Relaxed structures from a DFT study of CH3C(CH3)O adsorbed on Al-terminated γ-TiAl(110)

They can include metastable forms and reference structures, such as a clean host or a free molecule. Learned potentials proposed many of the starting structures, and made any amorphous part.

A slab (Al48C3H6OTi36), relaxed in rev-vdW-DF2 with the first 48 atoms held:
94
Lattice="12.1905 0 0 -4.0635 11.2331 0 0 0 25" pbc="T T F"
Al 0 1.404 6
Al 4.064 1.404 6
Al 8.127 1.404 6
Al 0 4.212 6
Al 4.064 4.212 6
Al 8.127 4.212 6
Al 0 7.021 6
Al 4.064 7.021 6
Al 8.127 7.021 6
Al 0 9.829 6
Al 4.064 9.829 6
Al 8.127 9.829 6
Ti 2.032 0 7.404
Ti 6.095 0 7.404
Ti 10.159 0 7.404
Ti 2.032 2.808 7.404
Ti 6.095 2.808 7.404
Ti 10.159 2.808 7.404
Ti -2.032 5.617 7.404
Ti 2.032 5.617 7.404
Ti 6.095 5.617 7.404
Ti -2.032 8.425 7.404
Ti 2.032 8.425 7.404
Ti 6.095 8.425 7.404
Al 0 1.404 8.808
Al 4.064 1.404 8.808
Al 8.127 1.404 8.808
Al 0 4.212 8.808
Al 4.064 4.212 8.808
Al 8.127 4.212 8.808
Al 0 7.021 8.808
Al 4.064 7.021 8.808
Al 8.127 7.021 8.808
Al 0 9.829 8.808
Al 4.064 9.829 8.808
Al 8.127 9.829 8.808
Ti 2.032 0 10.212
Ti 6.095 0 10.212
Ti 10.159 0 10.212
Ti 2.032 2.808 10.212
Ti 6.095 2.808 10.212
Ti 10.159 2.808 10.212
Ti -2.032 5.617 10.212
Ti 2.032 5.617 10.212
Ti 6.095 5.617 10.212
Ti -2.032 8.425 10.212
Ti 2.032 8.425 10.212
Ti 6.095 8.425 10.212
Al 0.001 4.197 11.63
Al 4.062 4.215 11.623
Al 8.126 4.201 11.633
Al -0.001 7.032 11.621
Al 4.064 7.024 11.636
Al 8.126 7.007 11.623
Al -0.001 9.838 11.621
Al 4.064 9.829 11.634
Al 8.126 9.844 11.63
Al 0.001 1.404 11.652
Al 4.068 1.406 11.662
Al 8.128 1.403 11.655
Ti -1.998 5.611 13.01
Ti 1.987 5.638 13.015
Ti -2.068 8.426 13.004
Ti 6.14 8.409 13.023
Ti 2.066 0.009 13.076
Ti 6.094 0.016 13.072
Ti 2.068 2.81 13.075
Ti 6.084 2.793 13.073
Ti 10.142 2.806 13.089
Ti 6.103 5.585 13.054
Ti 2.022 8.457 13.052
Ti 6.073 11.226 13.087
Al 3.991 4.267 14.321
Al 8.193 4.25 14.349
Al -0.018 7.035 14.345
Al 4.061 7.02 14.338
Al 8.142 7.009 14.348
Al -0.073 9.792 14.319
Al 4.128 9.776 14.347
Al 0.019 1.404 14.373
Al 0.005 4.213 14.353
Al 8.135 9.831 14.354
Al 8.282 1.4 14.517
Al 3.741 1.411 14.74
O 6.35 1.404 14.695
C 5.437 1.405 15.949
H 5.656 3.573 16.22
H 1.581 10.469 16.219
C 5.751 0.177 16.778
C 5.759 2.631 16.779
H 6.784 0.212 17.18
H 6.792 2.589 17.179
H 5.062 0.144 17.637
H 5.072 2.669 17.639

A slab (Al48C3H6OTi36), relaxed in rev-vdW-DF2 with the first 48 atoms held:
94
Lattice="12.1905 0 0 -4.0635 11.2331 0 0 0 25" pbc="T T F"
Al 0 1.404 6
Al 4.064 1.404 6
Al 8.127 1.404 6
Al 0 4.212 6
Al 4.064 4.212 6
Al 8.127 4.212 6
Al 0 7.021 6
Al 4.064 7.021 6
Al 8.127 7.021 6
Al 0 9.829 6
Al 4.064 9.829 6
Al 8.127 9.829 6
Ti 2.032 0 7.404
Ti 6.095 0 7.404
Ti 10.159 0 7.404
Ti 2.032 2.808 7.404
Ti 6.095 2.808 7.404
Ti 10.159 2.808 7.404
Ti -2.032 5.617 7.404
Ti 2.032 5.617 7.404
Ti 6.095 5.617 7.404
Ti -2.032 8.425 7.404
Ti 2.032 8.425 7.404
Ti 6.095 8.425 7.404
Al 0 1.404 8.808
Al 4.064 1.404 8.808
Al 8.127 1.404 8.808
Al 0 4.212 8.808
Al 4.064 4.212 8.808
Al 8.127 4.212 8.808
Al 0 7.021 8.808
Al 4.064 7.021 8.808
Al 8.127 7.021 8.808
Al 0 9.829 8.808
Al 4.064 9.829 8.808
Al 8.127 9.829 8.808
Ti 2.032 0 10.212
Ti 6.095 0 10.212
Ti 10.159 0 10.212
Ti 2.032 2.808 10.212
Ti 6.095 2.808 10.212
Ti 10.159 2.808 10.212
Ti -2.032 5.617 10.212
Ti 2.032 5.617 10.212
Ti 6.095 5.617 10.212
Ti -2.032 8.425 10.212
Ti 2.032 8.425 10.212
Ti 6.095 8.425 10.212
Al -0.002 1.384 11.632
Al 4.056 1.421 11.621
Al 8.133 1.393 11.628
Al -0.006 4.203 11.618
Al 4.058 4.223 11.638
Al 8.145 4.212 11.615
Al -0.005 7.01 11.607
Al -0.001 9.842 11.608
Al 4.08 7.032 11.679
Al 8.127 7.053 11.651
Al 4.071 9.801 11.701
Al 8.114 9.807 11.657
Ti 2.055 0 13.032
Ti 6.063 0.03 13.015
Ti 2 2.81 13.032
Ti 6.112 2.831 13.012
Ti 10.172 2.782 13.024
Ti -2.019 5.617 13.008
Ti 6.172 5.611 12.998
Ti -1.953 8.431 13.034
Ti 1.938 8.416 12.985
Ti 1.965 5.601 13.054
Ti 6.107 11.203 13.051
Ti 5.997 8.387 13.386
Al 4.059 1.431 14.344
Al 8.138 1.471 14.337
Al 4.083 4.17 14.338
Al 0.007 1.383 14.357
Al -0.025 4.193 14.358
Al 8.158 4.219 14.354
Al 3.927 6.809 14.399
Al -0.01 7.008 14.365
Al 8.234 7.014 14.363
Al 8.191 9.819 14.357
Al 0.03 9.853 14.374
Al 3.742 10.079 14.651
O 5.022 8.019 15.211
C 4.44 9.012 16.205
H 6.313 10.107 16.405
H 2.635 7.808 16.53
C 5.576 9.578 17.027
C 3.462 8.27 17.097
H 6.095 8.775 17.584
H 3.974 7.48 17.678
H 3.007 8.975 17.81
H 5.176 10.3 17.755

A slab (Al48C3H6OTi36), relaxed in rev-vdW-DF2 with the first 48 atoms held:
94
Lattice="12.1905 0 0 -4.0635 11.2331 0 0 0 25" pbc="T T F"
Al 0 1.404 6
Al 4.064 1.404 6
Al 8.127 1.404 6
Al 0 4.212 6
Al 4.064 4.212 6
Al 8.127 4.212 6
Al 0 7.021 6
Al 4.064 7.021 6
Al 8.127 7.021 6
Al 0 9.829 6
Al 4.064 9.829 6
Al 8.127 9.829 6
Ti 2.032 0 7.404
Ti 6.095 0 7.404
Ti 10.159 0 7.404
Ti 2.032 2.808 7.404
Ti 6.095 2.808 7.404
Ti 10.159 2.808 7.404
Ti -2.032 5.617 7.404
Ti 2.032 5.617 7.404
Ti 6.095 5.617 7.404
Ti -2.032 8.425 7.404
Ti 2.032 8.425 7.404
Ti 6.095 8.425 7.404
Al 0 1.404 8.808
Al 4.064 1.404 8.808
Al 8.127 1.404 8.808
Al 0 4.212 8.808
Al 4.064 4.212 8.808
Al 8.127 4.212 8.808
Al 0 7.021 8.808
Al 4.064 7.021 8.808
Al 8.127 7.021 8.808
Al 0 9.829 8.808
Al 4.064 9.829 8.808
Al 8.127 9.829 8.808
Ti 2.032 0 10.212
Ti 6.095 0 10.212
Ti 10.159 0 10.212
Ti 2.032 2.808 10.212
Ti 6.095 2.808 10.212
Ti 10.159 2.808 10.212
Ti -2.032 5.617 10.212
Ti 2.032 5.617 10.212
Ti 6.095 5.617 10.212
Ti -2.032 8.425 10.212
Ti 2.032 8.425 10.212
Ti 6.095 8.425 10.212
Al 0.006 1.414 11.618
Al 4.046 1.405 11.615
Al 8.132 1.394 11.638
Al 0.002 4.232 11.631
Al 4.058 4.224 11.628
Al 8.134 4.196 11.621
Al 8.128 7.008 11.609
Al 8.132 9.84 11.607
Al 0.013 7.043 11.657
Al 4.056 7.049 11.701
Al 0 9.797 11.651
Al 4.048 9.818 11.678
Ti 2.019 0.001 13.008
Ti 6.019 0.007 12.997
Ti 2.018 2.834 13.024
Ti 6.079 2.786 13.012
Ti 10.191 2.807 13.032
Ti 2.019 5.647 13.05
Ti 6.127 5.588 13.015
Ti 10.136 5.617 13.032
Ti -2.11 8.419 13.033
Ti 6.189 8.434 12.986
Ti 10.226 0.015 13.053
Ti 2.129 8.463 13.384
Al 8.107 1.447 14.338
Al 4.052 4.146 14.337
Al 8.132 4.186 14.344
Al 0.025 1.424 14.358
Al 4.033 1.397 14.353
Al -0.006 4.234 14.356
Al -0.064 7.031 14.357
Al 8.098 6.997 14.374
Al -0.107 9.837 14.362
Al 8.137 9.842 14.365
Al 4.2 10.041 14.398
Al 4.381 6.772 14.65
O 3.102 8.833 15.21
C 3.683 7.84 16.204
H 1.807 6.75 16.402
H 5.493 9.037 16.527
C 2.546 7.277 17.026
C 4.663 8.581 17.094
H 2.028 8.081 17.582
H 4.154 9.376 17.672
H 2.943 6.554 17.755
H 5.114 7.877 17.81
